Relaxed surfaces of Y2C (P-3m1)

Miller indices refer to the conventional cell with roughly a = 3.6 Å, c = 6.2 Å. A slab's termination, or an adsorbate's site, needn't be the most stable one. Unless it was free, the lattice is the bulk crystal's, which may come from another functional.

A (0001) slab (2 C and 4 Y atoms), relaxed in r2SCAN:
6
Lattice="3.6248 0 0 -1.8124 3.1391 0 0 0 24.179" pbc="T T F"
Y 1.812 1.046 7.74
C 0 0 8.97
Y 0 2.093 10.414
Y 1.812 1.046 13.765
C 0 0 15.209
Y 0 2.093 16.439

A (01-13) slab (12 C and 24 Y atoms), relaxed in r2SCAN:
36
Lattice="3.6248 0 0 0 22.5364 0 0 0 25.0189" pbc="T T F"
Y 0 9.365 7.8
Y 1.812 20.633 7.8
C 1.812 7.831 8.425
C 0 19.1 8.425
Y 0 6.291 8.856
Y 1.812 17.56 8.856
Y 0 0.786 9.411
Y 1.812 12.054 9.411
C 0 10.537 9.912
C 1.812 21.805 9.912
Y 1.812 8.855 10.605
Y 0 20.123 10.605
Y 1.812 3.488 11.119
Y 0 14.756 11.119
C 0 1.883 11.601
C 1.812 13.152 11.601
Y 1.812 0.254 12.229
Y 0 11.522 12.229
Y 0 6.068 12.79
Y 1.812 17.337 12.79
C 1.812 4.439 13.417
C 0 15.707 13.417
Y 0 2.835 13.9
Y 1.812 14.103 13.9
Y 1.812 8.736 14.414
Y 0 20.004 14.414
C 0 7.054 15.107
C 1.812 18.322 15.107
Y 1.812 5.537 15.607
Y 0 16.805 15.607
Y 1.812 0.031 16.163
Y 0 11.299 16.163
C 1.812 9.759 16.594
C 0 21.027 16.594
Y 0 8.226 17.219
Y 1.812 19.494 17.219

A (01-12) slab (10 C and 20 Y atoms), relaxed in r2SCAN with the first 12 atoms held:
30
Lattice="3.6248 0 0 0 17.6297 0 0 0 26.7654" pbc="T T F"
Y 1.812 6.162 12.057
Y 1.812 14.976 12.057
C 0 4.472 12.281
C 0 13.286 12.281
Y 1.812 2.782 12.505
Y 1.812 11.597 12.505
Y 0 8.397 14.26
Y 0 17.212 14.26
C 1.812 6.707 14.484
C 1.812 15.522 14.484
Y 0 5.018 14.708
Y 0 13.832 14.708
Y 1.812 1.542 7.767
C 0 17.558 8.105
Y 1.812 15.958 8.255
Y 0 3.876 9.871
Y 0 12.691 9.864
C 1.812 2.29 10.057
C 1.812 10.972 10.213
Y 0 9.421 10.265
Y 0 0.504 10.429
Y 1.812 1.86 16.336
Y 1.812 10.573 16.5
C 0 9.022 16.552
C 0 0.074 16.708
Y 1.812 7.303 16.902
Y 1.812 16.118 16.894
Y 0 4.036 18.51
C 1.812 2.436 18.66
Y 0 0.822 18.998

A (01-11) slab (8 C and 16 Y atoms), relaxed in r2SCAN:
24
Lattice="3.6248 0 0 0 13.8765 0 0 0 24.3469" pbc="T T F"
Y 1.812 6.651 7.768
Y 0 13.589 7.768
C 1.812 1.223 8.166
C 0 8.162 8.166
Y 0 2.94 8.315
Y 1.812 9.878 8.315
Y 1.812 1.116 10.547
Y 0 8.054 10.547
C 0 2.819 10.769
C 1.812 9.758 10.769
Y 1.812 4.476 11.062
Y 0 11.414 11.062
Y 0 2.625 13.285
Y 1.812 9.563 13.285
C 1.812 4.282 13.578
C 0 11.22 13.578
Y 0 5.985 13.8
Y 1.812 12.923 13.8
Y 1.812 4.162 16.032
Y 0 11.1 16.032
C 0 5.878 16.181
C 1.812 12.816 16.181
Y 0 0.451 16.579
Y 1.812 7.389 16.579
